Relaxed structures from a DFT study of P on Si's site at the Si core of the basal 30° Shockley partial in SiC (P63mc)

They can include metastable forms and reference structures, such as a clean host or a free molecule. Learned potentials proposed many of the starting structures, and made any amorphous part.

The defect in the perfect supercell (C448PSi447, charge +1), relaxed in r2SCAN:
896
Lattice="18.6574 -20.1532 -1.5388 18.6574 20.1532 1.5388 0 0 12.3107" pbc="T T T"
Si 17.766 -17.636 0
C 17.769 -15.744 0
Si 15.991 -15.115 0
Si 21.323 -15.115 0
C 15.992 -13.229 0
C 21.323 -13.229 0
Si 14.215 -12.596 0
Si 19.546 -12.596 0
Si 24.877 -12.596 0
C 14.215 -10.702 0
C 19.546 -10.703 0
C 24.877 -10.702 0
Si 10.661 -10.078 0
Si 15.992 -10.078 0
Si 21.323 -10.078 0
Si 26.654 -10.078 0
C 10.661 -8.189 0
C 15.992 -8.19 0
C 21.323 -8.19 0
C 26.654 -8.189 0
Si 7.108 -7.559 0
Si 12.438 -7.558 0
Si 17.769 -7.558 0
Si 23.099 -7.558 0
Si 28.43 -7.558 0
C 7.103 -5.662 0.001
C 12.437 -5.664 0
C 17.768 -5.664 0
C 23.1 -5.664 0
C 28.431 -5.663 0
Si 5.33 -5.041 -0.001
Si 10.661 -5.04 0
Si 15.992 -5.04 0
Si 21.322 -5.04 0
Si 26.653 -5.04 0
Si 31.981 -5.041 0
C 5.316 -3.15 0.007
C 10.659 -3.151 0
C 15.991 -3.152 0
C 21.323 -3.152 0
C 26.654 -3.151 0
C 31.986 -3.151 0
Si 3.551 -2.509 -0.016
Si 8.884 -2.519 0.001
Si 14.215 -2.52 0
Si 19.546 -2.521 0
Si 24.876 -2.52 0
Si 30.205 -2.519 0
C 3.553 -0.624 -0.003
C 8.884 -0.625 0
C 14.215 -0.625 0
C 19.546 -0.626 0
C 24.877 -0.626 0
C 30.208 -0.625 0
C 35.536 -0.624 0.002
Si 10.663 -0.001 0
Si 15.993 -0.002 0
Si 21.323 -0.002 0
Si 26.652 -0.001 0
Si 31.98 0.001 0
C 18.661 -18.279 1.532
Si 20.436 -17.635 1.54
C 15.103 -15.74 1.539
C 20.434 -15.744 1.538
Si 18.658 -15.116 1.538
C 13.327 -13.227 1.539
C 18.658 -13.23 1.539
C 23.988 -13.229 1.538
Si 16.88 -12.596 1.539
Si 22.212 -12.596 1.539
C 11.549 -10.702 1.539
C 16.881 -10.703 1.539
C 22.211 -10.703 1.539
Si 13.327 -10.078 1.539
Si 18.657 -10.078 1.539
Si 23.988 -10.078 1.539
C 7.995 -8.188 1.539
C 13.326 -8.19 1.539
C 18.657 -8.19 1.539
C 23.988 -8.19 1.539
C 29.319 -8.189 1.539
Si 9.773 -7.558 1.539
Si 15.104 -7.558 1.539
Si 20.434 -7.558 1.539
Si 25.765 -7.558 1.539
C 9.77 -5.663 1.539
C 15.103 -5.664 1.539
C 20.434 -5.664 1.539
C 25.765 -5.664 1.539
C 31.096 -5.663 1.539
Si 7.996 -5.039 1.539
Si 13.326 -5.04 1.539
Si 18.657 -5.04 1.539
Si 23.988 -5.04 1.539
Si 29.317 -5.04 1.539
C 7.991 -3.15 1.539
C 13.325 -3.151 1.539
C 18.657 -3.152 1.539
C 23.989 -3.151 1.539
C 29.32 -3.151 1.539
Si 6.219 -2.517 1.539
Si 11.55 -2.52 1.539
Si 16.88 -2.521 1.539
Si 22.211 -2.521 1.539
Si 27.541 -2.52 1.539
Si 32.864 -2.518 1.539
C 0.889 -0.69 1.539
C 6.218 -0.624 1.539
C 11.549 -0.625 1.539
C 16.88 -0.626 1.539
C 22.211 -0.626 1.539
C 27.542 -0.625 1.539
C 32.873 -0.625 1.539
Si 2.683 -0.007 1.539
Si 7.999 0.001 1.539
Si 13.328 -0.002 1.539
Si 18.657 -0.002 1.539
Si 23.988 -0.002 1.539
Si 29.317 0 1.539
Si 34.642 0.007 1.539
C 2.658 1.874 1.539
C 7.996 1.888 1.539
C 13.327 1.887 1.539
C 18.657 1.887 1.539
C 23.988 1.887 1.539
C 29.318 1.888 1.539
C 34.648 1.888 1.539
Si 4.444 2.516 1.539
Si 9.775 2.519 1.539
Si 15.104 2.518 1.539
Si 20.434 2.517 1.539
Si 25.764 2.518 1.539
Si 31.093 2.52 1.539
C 4.44 4.409 1.539
C 9.773 4.413 1.539
C 15.104 4.413 1.539
C 20.434 4.413 1.539
C 25.765 4.413 1.539
C 31.095 4.414 1.539
Si 7.997 5.038 1.539
Si 13.327 5.037 1.539
Si 18.657 5.035 1.539
Si 23.988 5.036 1.539
Si 29.317 5.038 1.539
C 7.996 6.926 1.539
C 13.327 6.926 1.539
C 18.657 6.926 1.539
C 23.988 6.926 1.539
C 29.318 6.926 1.539
Si 11.55 7.557 1.539
Si 16.88 7.555 1.539
Si 22.211 7.555 1.539
Si 27.541 7.557 1.539
C 11.55 9.452 1.539
C 16.881 9.452 1.539
C 22.211 9.452 1.539
C 27.541 9.452 1.539
Si 13.326 10.074 1.539
Si 18.657 10.07 1.539
Si 23.988 10.074 1.539
C 13.327 11.964 1.539
C 18.658 11.964 1.539
C 23.986 11.967 1.54
Si 15.102 12.593 1.539
Si 20.435 12.585 1.538
C 15.104 14.49 1.539
C 20.435 14.488 1.538
Si 18.663 15.095 1.548
Si 16.868 17.644 1.55
C 18.688 17.021 1.59
Si 17.768 -17.637 3.078
C 17.77 -15.745 3.076
Si 15.991 -15.116 3.077
Si 21.324 -15.115 3.078
C 15.993 -13.229 3.078
C 21.323 -13.229 3.077
Si 14.215 -12.596 3.078
Si 19.546 -12.596 3.078
Si 24.877 -12.596 3.077
C 14.215 -10.702 3.078
C 19.546 -10.703 3.078
C 24.877 -10.702 3.078
Si 10.661 -10.078 3.078
Si 15.992 -10.078 3.078
Si 21.323 -10.078 3.078
Si 26.654 -10.078 3.078
C 10.661 -8.189 3.078
C 15.992 -8.19 3.078
C 21.323 -8.19 3.078
C 26.654 -8.189 3.078
Si 7.108 -7.559 3.078
Si 12.438 -7.558 3.078
Si 17.769 -7.558 3.078
Si 23.099 -7.558 3.078
Si 28.43 -7.558 3.078
C 7.103 -5.662 3.077
C 12.437 -5.664 3.078
C 17.768 -5.664 3.078
C 23.1 -5.664 3.078
C 28.431 -5.663 3.078
Si 5.329 -5.041 3.079
Si 10.661 -5.04 3.078
Si 15.992 -5.04 3.078
Si 21.322 -5.04 3.078
Si 26.653 -5.04 3.078
Si 31.981 -5.041 3.078
C 5.316 -3.15 3.071
C 10.659 -3.151 3.077
C 15.991 -3.152 3.078
C 21.323 -3.152 3.078
C 26.654 -3.151 3.078
C 31.986 -3.151 3.078
Si 3.551 -2.509 3.094
Si 8.884 -2.519 3.077
Si 14.215 -2.52 3.078
Si 19.546 -2.521 3.078
Si 24.876 -2.52 3.078
Si 30.205 -2.519 3.078
C 3.553 -0.624 3.08
C 8.884 -0.625 3.078
C 14.215 -0.625 3.078
C 19.546 -0.626 3.078
C 24.877 -0.626 3.078
C 30.207 -0.625 3.078
C 35.536 -0.624 3.076
Si 5.338 0.002 3.079
Si 10.663 -0.001 3.078
Si 15.992 -0.002 3.078
Si 21.323 -0.002 3.078
Si 26.652 -0.001 3.078
Si 31.98 0.001 3.078
C 5.33 1.887 3.078
C 10.661 1.887 3.078
C 15.992 1.887 3.078
C 21.323 1.887 3.078
C 26.653 1.887 3.078
C 31.984 1.888 3.078
Si 7.11 2.52 3.078
Si 12.439 2.519 3.078
Si 17.769 2.517 3.078
Si 23.099 2.517 3.078
Si 28.429 2.519 3.078
Si 33.757 2.521 3.078
C 7.107 4.413 3.078
C 12.438 4.413 3.078
C 17.769 4.413 3.078
C 23.1 4.413 3.078
C 28.43 4.413 3.078
Si 5.331 5.037 3.078
Si 10.662 5.037 3.078
Si 15.992 5.036 3.078
Si 21.323 5.035 3.078
Si 26.652 5.037 3.078
Si 31.982 5.039 3.078
C 10.662 6.926 3.078
C 15.992 6.926 3.078
C 21.323 6.926 3.078
C 26.653 6.926 3.078
Si 8.885 7.557 3.078
Si 14.215 7.556 3.078
Si 19.546 7.554 3.078
Si 24.876 7.556 3.078
Si 30.207 7.557 3.078
C 8.885 9.452 3.078
C 14.215 9.452 3.078
C 19.546 9.451 3.078
C 24.876 9.452 3.078
Si 10.661 10.075 3.078
Si 15.991 10.072 3.078
Si 21.323 10.071 3.078
Si 26.654 10.075 3.078
C 15.992 11.964 3.078
C 21.322 11.964 3.078
Si 12.437 12.594 3.078
Si 17.767 12.586 3.078
Si 23.098 12.594 3.078
C 17.768 14.488 3.078
C 23.09 14.501 3.078
Si 15.986 15.109 3.078
Si 21.312 15.095 3.078
C 15.991 17.001 3.078
C 21.262 17.021 3.078
P 19.547 17.629 3.078
Si 18.655 -20.15 4.621
C 18.658 -18.266 4.616
Si 20.435 -17.631 4.618
C 15.104 -15.74 4.616
C 20.435 -15.74 4.617
Si 18.658 -15.115 4.616
C 13.327 -13.227 4.617
C 18.657 -13.229 4.616
C 23.988 -13.227 4.616
Si 16.88 -12.596 4.617
Si 22.212 -12.596 4.616
C 11.549 -10.702 4.616
C 16.88 -10.703 4.617
C 22.211 -10.702 4.616
Si 13.327 -10.078 4.617
Si 18.657 -10.078 4.617
Si 23.988 -10.077 4.617
C 7.995 -8.188 4.616
C 13.326 -8.19 4.617
C 18.657 -8.19 4.617
C 23.988 -8.19 4.617
C 29.319 -8.189 4.617
Si 9.773 -7.558 4.616
Si 15.104 -7.558 4.617
Si 20.434 -7.558 4.617
Si 25.765 -7.558 4.617
C 9.771 -5.663 4.616
C 15.103 -5.664 4.617
C 20.434 -5.664 4.617
C 25.766 -5.664 4.617
C 31.097 -5.663 4.617
Si 7.996 -5.04 4.616
Si 13.326 -5.04 4.617
Si 18.657 -5.04 4.617
Si 23.988 -5.04 4.617
Si 29.318 -5.04 4.617
C 7.991 -3.151 4.614
C 13.325 -3.151 4.617
C 18.657 -3.152 4.617
C 23.989 -3.151 4.617
C 29.32 -3.151 4.617
Si 6.217 -2.518 4.616
Si 11.55 -2.52 4.616
Si 16.88 -2.521 4.617
Si 22.211 -2.521 4.617
Si 27.541 -2.52 4.617
Si 32.873 -2.518 4.614
C 0.891 -0.625 4.618
C 6.218 -0.625 4.616
C 11.549 -0.625 4.617
C 16.88 -0.626 4.617
C 22.211 -0.626 4.617
C 27.542 -0.625 4.617
C 32.873 -0.625 4.616
Si 2.669 0.007 4.621
Si 7.999 0 4.617
Si 13.328 -0.002 4.617
Si 18.657 -0.002 4.617
Si 23.988 -0.002 4.617
Si 29.317 0 4.617
Si 34.644 0.003 4.62
C 2.666 1.888 4.617
C 7.996 1.888 4.617
C 13.327 1.887 4.617
C 18.657 1.887 4.617
C 23.988 1.887 4.617
C 29.319 1.888 4.617
C 34.65 1.887 4.616
Si 4.445 2.522 4.618
Si 9.775 2.519 4.617
Si 15.104 2.518 4.617
Si 20.434 2.517 4.617
Si 25.764 2.518 4.617
Si 31.093 2.52 4.617
C 4.442 4.413 4.617
C 9.773 4.413 4.617
C 15.104 4.413 4.617
C 20.434 4.413 4.617
C 25.765 4.413 4.617
C 31.095 4.413 4.617
Si 7.997 5.038 4.617
Si 13.327 5.037 4.617
Si 18.657 5.035 4.617
Si 23.988 5.036 4.617
Si 29.317 5.038 4.617
C 7.996 6.926 4.617
C 13.327 6.926 4.617
C 18.657 6.926 4.617
C 23.988 6.926 4.617
C 29.318 6.926 4.617
Si 11.55 7.557 4.617
Si 16.88 7.555 4.617
Si 22.211 7.555 4.617
Si 27.541 7.557 4.617
C 11.55 9.452 4.617
C 16.881 9.452 4.617
C 22.211 9.452 4.617
C 27.541 9.452 4.617
Si 13.326 10.074 4.617
Si 18.657 10.07 4.617
Si 23.988 10.074 4.616
C 13.327 11.964 4.617
C 18.658 11.964 4.616
C 23.986 11.967 4.616
Si 15.102 12.593 4.617
Si 20.435 12.585 4.618
C 15.104 14.49 4.617
C 20.435 14.488 4.618
Si 18.663 15.095 4.608
C 18.688 17.02 4.566
Si 16.868 17.644 4.606
Si 18.648 20.146 4.631
C 17.774 14.501 6.149
C 16.006 17.003 6.149
Si 17.767 -17.632 6.155
C 17.769 -15.74 6.155
Si 15.991 -15.114 6.155
Si 21.324 -15.114 6.155
C 15.992 -13.228 6.155
C 21.323 -13.228 6.155
Si 14.215 -12.596 6.155
Si 19.546 -12.596 6.155
Si 24.877 -12.595 6.155
C 14.215 -10.702 6.155
C 19.546 -10.703 6.155
C 24.877 -10.702 6.155
Si 10.661 -10.078 6.155
Si 15.992 -10.078 6.155
Si 21.323 -10.078 6.155
Si 26.654 -10.078 6.155
C 10.661 -8.189 6.155
C 15.992 -8.19 6.155
C 21.323 -8.19 6.155
C 26.654 -8.189 6.155
Si 7.109 -7.559 6.156
Si 12.438 -7.558 6.155
Si 17.769 -7.558 6.155
Si 23.099 -7.558 6.155
Si 28.43 -7.558 6.156
C 7.107 -5.663 6.155
C 12.437 -5.664 6.155
C 17.768 -5.664 6.155
C 23.1 -5.664 6.155
C 28.432 -5.663 6.156
Si 5.333 -5.041 6.157
Si 10.661 -5.04 6.155
Si 15.992 -5.04 6.155
Si 21.322 -5.04 6.155
Si 26.653 -5.04 6.156
Si 31.984 -5.04 6.155
C 5.33 -3.151 6.155
C 10.659 -3.151 6.155
C 15.991 -3.151 6.155
C 21.323 -3.152 6.155
C 26.655 -3.151 6.156
C 31.991 -3.15 6.154
Si 3.559 -2.518 6.16
Si 8.884 -2.519 6.155
Si 14.215 -2.52 6.155
Si 19.546 -2.521 6.155
Si 24.876 -2.52 6.156
Si 30.208 -2.519 6.155
C 3.554 -0.625 6.156
C 8.884 -0.625 6.155
C 14.215 -0.625 6.155
C 19.546 -0.626 6.155
C 24.877 -0.626 6.155
C 30.208 -0.625 6.155
C 35.539 -0.624 6.155
Si 5.334 0.002 6.156
Si 10.663 -0.001 6.155
Si 15.992 -0.002 6.155
Si 21.323 -0.002 6.155
Si 26.653 -0.001 6.156
Si 31.982 0.001 6.156
C 5.331 1.888 6.155
C 10.661 1.887 6.155
C 15.992 1.887 6.155
C 21.323 1.887 6.155
C 26.653 1.887 6.155
C 31.984 1.888 6.155
Si 7.11 2.52 6.156
Si 12.439 2.518 6.155
Si 17.769 2.517 6.155
Si 23.099 2.518 6.155
Si 28.429 2.519 6.156
Si 33.759 2.521 6.156
C 7.108 4.413 6.155
C 12.438 4.413 6.155
C 17.769 4.413 6.155
C 23.1 4.413 6.155
C 28.43 4.413 6.156
Si 5.332 5.039 6.156
Si 10.662 5.037 6.155
Si 15.992 5.036 6.156
Si 21.323 5.035 6.155
Si 26.652 5.037 6.155
Si 31.983 5.038 6.155
C 10.662 6.926 6.155
C 15.992 6.926 6.156
C 21.323 6.926 6.155
C 26.653 6.926 6.155
Si 8.885 7.557 6.155
Si 14.215 7.556 6.155
Si 19.546 7.555 6.156
Si 24.876 7.556 6.155
Si 30.207 7.557 6.155
C 8.885 9.452 6.155
C 14.216 9.453 6.155
C 19.546 9.452 6.156
C 24.876 9.453 6.155
Si 10.661 10.075 6.155
Si 15.992 10.074 6.156
Si 21.323 10.072 6.156
Si 26.654 10.075 6.155
C 15.994 11.967 6.155
C 21.323 11.964 6.156
Si 12.437 12.594 6.156
Si 17.77 12.594 6.154
Si 23.101 12.592 6.156
C 23.099 14.49 6.156
Si 15.991 15.113 6.153
Si 21.326 15.108 6.16
C 21.323 17.001 6.157
Si 19.562 17.644 6.163
Si 18.655 -20.15 7.69
C 18.659 -18.266 7.694
Si 20.435 -17.631 7.693
C 15.104 -15.74 7.695
C 20.435 -15.74 7.694
Si 18.658 -15.115 7.695
C 13.327 -13.227 7.694
C 18.657 -13.229 7.695
C 23.988 -13.227 7.694
Si 16.88 -12.596 7.694
Si 22.212 -12.596 7.694
C 11.549 -10.701 7.694
C 16.88 -10.702 7.694
C 22.211 -10.702 7.694
Si 13.326 -10.078 7.694
Si 18.657 -10.078 7.694
Si 23.988 -10.077 7.694
C 7.995 -8.189 7.694
C 13.326 -8.189 7.694
C 18.657 -8.19 7.694
C 23.988 -8.19 7.694
C 29.32 -8.188 7.694
Si 9.773 -7.559 7.694
Si 15.103 -7.558 7.694
Si 20.434 -7.558 7.694
Si 25.765 -7.558 7.694
C 9.772 -5.663 7.694
C 15.102 -5.664 7.694
C 20.434 -5.664 7.694
C 25.766 -5.664 7.694
C 31.099 -5.662 7.694
Si 7.997 -5.04 7.694
Si 13.326 -5.04 7.694
Si 18.657 -5.04 7.694
Si 23.988 -5.04 7.694
Si 29.319 -5.04 7.694
C 7.995 -3.151 7.694
C 13.325 -3.151 7.694
C 18.657 -3.152 7.694
C 23.989 -3.151 7.694
C 29.323 -3.151 7.694
Si 6.222 -2.519 7.694
Si 11.549 -2.52 7.694
Si 16.88 -2.521 7.694
Si 22.211 -2.521 7.694
Si 27.543 -2.52 7.694
Si 32.874 -2.518 7.694
C 0.889 -0.625 7.694
C 6.219 -0.625 7.694
C 11.549 -0.625 7.694
C 16.88 -0.626 7.694
C 22.211 -0.626 7.694
C 27.543 -0.625 7.694
C 32.873 -0.624 7.694
Si 2.667 0.003 7.694
Si 7.998 0 7.694
Si 13.327 -0.002 7.694
Si 18.657 -0.002 7.694
Si 23.988 -0.002 7.694
Si 29.317 -0.001 7.694
Si 34.646 0.002 7.694
C 2.666 1.888 7.694
C 7.996 1.888 7.694
C 13.326 1.887 7.694
C 18.657 1.887 7.694
C 23.988 1.887 7.694
C 29.319 1.887 7.694
C 34.65 1.888 7.694
Si 4.444 2.522 7.694
Si 9.775 2.519 7.694
Si 15.104 2.518 7.694
Si 20.434 2.517 7.694
Si 25.764 2.518 7.694
Si 31.094 2.52 7.694
C 4.443 4.414 7.694
C 9.773 4.413 7.694
C 15.104 4.413 7.694
C 20.434 4.413 7.694
C 25.765 4.413 7.694
C 31.096 4.413 7.694
Si 7.998 5.038 7.694
Si 13.327 5.037 7.694
Si 18.657 5.036 7.694
Si 23.988 5.036 7.694
Si 29.318 5.038 7.694
C 7.996 6.926 7.694
C 13.327 6.926 7.694
C 18.657 6.926 7.694
C 23.988 6.926 7.694
C 29.319 6.926 7.694
Si 11.55 7.557 7.694
Si 16.88 7.555 7.694
Si 22.211 7.555 7.694
Si 27.541 7.557 7.694
C 11.551 9.452 7.694
C 16.881 9.453 7.694
C 22.211 9.452 7.694
C 27.541 9.452 7.694
Si 13.327 10.075 7.694
Si 18.657 10.074 7.694
Si 23.989 10.073 7.694
C 13.328 11.965 7.694
C 18.657 11.967 7.693
C 23.988 11.964 7.694
Si 15.103 12.595 7.694
Si 20.435 12.592 7.695
C 15.108 14.492 7.693
C 20.435 14.49 7.695
Si 18.661 15.112 7.695
C 18.659 17.003 7.684
Si 16.881 17.637 7.694
Si 17.768 -17.637 9.233
C 17.77 -15.745 9.235
Si 15.991 -15.116 9.234
Si 21.324 -15.115 9.233
C 15.993 -13.229 9.233
C 21.323 -13.229 9.233
Si 14.215 -12.596 9.233
Si 19.546 -12.596 9.233
Si 24.877 -12.596 9.233
C 14.215 -10.702 9.233
C 19.546 -10.703 9.233
C 24.877 -10.702 9.233
Si 10.661 -10.078 9.233
Si 15.992 -10.078 9.233
Si 21.323 -10.078 9.233
Si 26.654 -10.078 9.233
C 10.661 -8.189 9.233
C 15.992 -8.19 9.233
C 21.323 -8.19 9.233
C 26.654 -8.189 9.233
Si 7.109 -7.559 9.233
Si 12.438 -7.558 9.233
Si 17.769 -7.558 9.233
Si 23.099 -7.558 9.233
Si 28.43 -7.558 9.233
C 7.107 -5.663 9.233
C 12.437 -5.664 9.233
C 17.768 -5.664 9.233
C 23.1 -5.664 9.233
C 28.432 -5.663 9.233
Si 5.333 -5.041 9.232
Si 10.661 -5.04 9.233
Si 15.992 -5.04 9.233
Si 21.322 -5.04 9.233
Si 26.653 -5.04 9.233
Si 31.985 -5.04 9.234
C 5.33 -3.151 9.233
C 10.659 -3.151 9.234
C 15.991 -3.151 9.233
C 21.323 -3.152 9.233
C 26.655 -3.151 9.233
C 31.991 -3.15 9.235
Si 3.559 -2.518 9.228
Si 8.884 -2.519 9.234
Si 14.215 -2.52 9.233
Si 19.546 -2.521 9.233
Si 24.876 -2.52 9.233
Si 30.208 -2.519 9.234
C 3.554 -0.625 9.233
C 8.884 -0.625 9.233
C 14.215 -0.625 9.233
C 19.546 -0.626 9.233
C 24.877 -0.626 9.233
C 30.208 -0.625 9.233
C 35.539 -0.624 9.234
Si 5.334 0.002 9.232
Si 10.663 -0.001 9.233
Si 15.992 -0.002 9.233
Si 21.323 -0.002 9.233
Si 26.653 -0.001 9.233
Si 31.982 0.001 9.233
C 5.331 1.888 9.233
C 10.661 1.887 9.233
C 15.992 1.887 9.233
C 21.323 1.887 9.233
C 26.653 1.887 9.233
C 31.985 1.888 9.233
Si 7.11 2.52 9.233
Si 12.439 2.519 9.233
Si 17.769 2.517 9.233
Si 23.099 2.518 9.233
Si 28.429 2.519 9.233
Si 33.759 2.521 9.233
C 7.108 4.414 9.233
C 12.438 4.413 9.233
C 17.769 4.413 9.233
C 23.099 4.413 9.233
C 28.43 4.413 9.233
Si 5.332 5.039 9.233
Si 10.662 5.037 9.233
Si 15.992 5.036 9.233
Si 21.322 5.036 9.233
Si 26.653 5.037 9.233
Si 31.983 5.038 9.233
C 10.662 6.926 9.233
C 15.992 6.926 9.233
C 21.322 6.926 9.233
C 26.653 6.926 9.233
Si 8.885 7.557 9.233
Si 14.215 7.556 9.233
Si 19.546 7.556 9.233
Si 24.877 7.556 9.233
Si 30.207 7.557 9.233
C 8.885 9.452 9.233
C 14.216 9.452 9.233
C 19.545 9.453 9.233
C 24.876 9.452 9.233
Si 10.662 10.075 9.233
Si 15.992 10.074 9.233
Si 21.323 10.073 9.233
Si 26.654 10.075 9.233
C 15.993 11.966 9.233
C 21.323 11.964 9.233
Si 12.438 12.595 9.233
Si 17.769 12.594 9.233
Si 23.101 12.593 9.233
C 17.771 14.493 9.233
C 23.1 14.49 9.233
Si 15.993 15.114 9.233
Si 21.326 15.111 9.233
C 15.997 17.004 9.233
C 21.322 17.002 9.233
Si 19.55 17.636 9.233
C 18.662 -18.279 10.779
Si 20.436 -17.635 10.77
C 15.103 -15.74 10.772
C 20.434 -15.744 10.772
Si 18.658 -15.116 10.773
C 13.327 -13.227 10.772
C 18.658 -13.229 10.772
C 23.988 -13.229 10.772
Si 16.88 -12.596 10.772
Si 22.212 -12.596 10.772
C 11.549 -10.702 10.772
C 16.881 -10.703 10.772
C 22.211 -10.703 10.772
Si 13.327 -10.078 10.772
Si 18.657 -10.078 10.772
Si 23.988 -10.078 10.772
C 7.995 -8.188 10.772
C 13.326 -8.19 10.772
C 18.657 -8.19 10.772
C 23.988 -8.19 10.772
C 29.319 -8.189 10.772
Si 9.773 -7.558 10.772
Si 15.104 -7.558 10.772
Si 20.434 -7.558 10.772
Si 25.765 -7.558 10.772
C 9.771 -5.663 10.773
C 15.103 -5.664 10.772
C 20.434 -5.664 10.772
C 25.766 -5.664 10.772
C 31.097 -5.663 10.772
Si 7.996 -5.04 10.772
Si 13.326 -5.04 10.772
Si 18.657 -5.04 10.772
Si 23.988 -5.04 10.772
Si 29.318 -5.04 10.772
C 7.991 -3.151 10.774
C 13.325 -3.151 10.772
C 18.657 -3.152 10.772
C 23.989 -3.151 10.772
C 29.321 -3.151 10.772
Si 6.217 -2.518 10.772
Si 11.55 -2.52 10.772
Si 16.88 -2.521 10.772
Si 22.211 -2.521 10.772
Si 27.541 -2.52 10.772
Si 32.873 -2.518 10.775
C 0.891 -0.624 10.77
C 6.218 -0.625 10.772
C 11.549 -0.625 10.772
C 16.88 -0.626 10.772
C 22.211 -0.626 10.772
C 27.542 -0.625 10.772
C 32.873 -0.625 10.773
Si 2.669 0.007 10.767
Si 7.999 0 10.772
Si 13.328 -0.002 10.772
Si 18.657 -0.002 10.772
Si 23.988 -0.002 10.772
Si 29.317 0 10.772
Si 34.644 0.003 10.768
C 2.666 1.888 10.771
C 7.996 1.888 10.772
C 13.327 1.887 10.772
C 18.657 1.887 10.772
C 23.988 1.887 10.772
C 29.319 1.888 10.772
C 34.65 1.887 10.773
Si 4.445 2.522 10.771
Si 9.775 2.519 10.772
Si 15.104 2.518 10.772
Si 20.434 2.517 10.772
Si 25.764 2.518 10.772
Si 31.093 2.52 10.772
C 4.442 4.413 10.771
C 9.773 4.413 10.772
C 15.104 4.413 10.772
C 20.434 4.413 10.772
C 25.765 4.413 10.772
C 31.095 4.413 10.772
Si 7.997 5.038 10.772
Si 13.327 5.037 10.772
Si 18.657 5.036 10.772
Si 23.988 5.036 10.772
Si 29.317 5.038 10.772
C 7.996 6.926 10.772
C 13.327 6.926 10.772
C 18.657 6.926 10.772
C 23.988 6.926 10.772
C 29.318 6.926 10.772
Si 11.55 7.557 10.772
Si 16.88 7.556 10.772
Si 22.211 7.555 10.772
Si 27.541 7.557 10.772
C 11.551 9.452 10.772
C 16.881 9.453 10.772
C 22.211 9.452 10.772
C 27.541 9.452 10.772
Si 13.327 10.075 10.772
Si 18.657 10.074 10.772
Si 23.988 10.073 10.772
C 13.328 11.965 10.772
C 18.657 11.967 10.773
C 23.988 11.964 10.772
Si 15.103 12.595 10.772
Si 20.435 12.592 10.771
C 15.108 14.492 10.773
C 20.435 14.49 10.772
Si 18.661 15.112 10.772
C 18.659 17.003 10.782
Si 16.881 17.637 10.772
Si 5.338 0.002 12.309
C 5.33 1.887 12.31
C 10.661 1.887 12.311
C 15.992 1.887 12.311
C 21.323 1.887 12.311
C 26.653 1.887 12.311
C 31.984 1.888 12.311
Si 7.11 2.52 12.311
Si 12.439 2.519 12.311
Si 17.769 2.517 12.311
Si 23.099 2.518 12.311
Si 28.429 2.519 12.311
Si 33.757 2.521 12.31
C 7.107 4.413 12.311
C 12.438 4.413 12.311
C 17.769 4.413 12.311
C 23.1 4.413 12.311
C 28.43 4.413 12.311
Si 5.331 5.037 12.311
Si 10.662 5.037 12.311
Si 15.992 5.036 12.311
Si 21.323 5.035 12.311
Si 26.652 5.037 12.311
Si 31.982 5.039 12.311
C 10.662 6.926 12.311
C 15.992 6.926 12.311
C 21.323 6.926 12.311
C 26.653 6.926 12.311
Si 8.885 7.557 12.311
Si 14.215 7.556 12.311
Si 19.546 7.555 12.31
Si 24.876 7.556 12.311
Si 30.207 7.557 12.311
C 8.885 9.452 12.311
C 14.216 9.453 12.311
C 19.546 9.452 12.31
C 24.876 9.453 12.311
Si 10.661 10.075 12.311
Si 15.992 10.074 12.311
Si 21.323 10.072 12.31
Si 26.654 10.075 12.311
C 15.994 11.967 12.311
C 21.323 11.964 12.31
Si 12.437 12.594 12.311
Si 17.77 12.594 12.312
Si 23.101 12.592 12.31
C 17.774 14.501 12.317
C 23.099 14.49 12.31
Si 15.991 15.113 12.313
Si 21.326 15.108 12.306
C 16.006 17.003 12.318
C 21.323 17.001 12.309
Si 19.562 17.644 12.304
Si 18.648 20.146 13.835
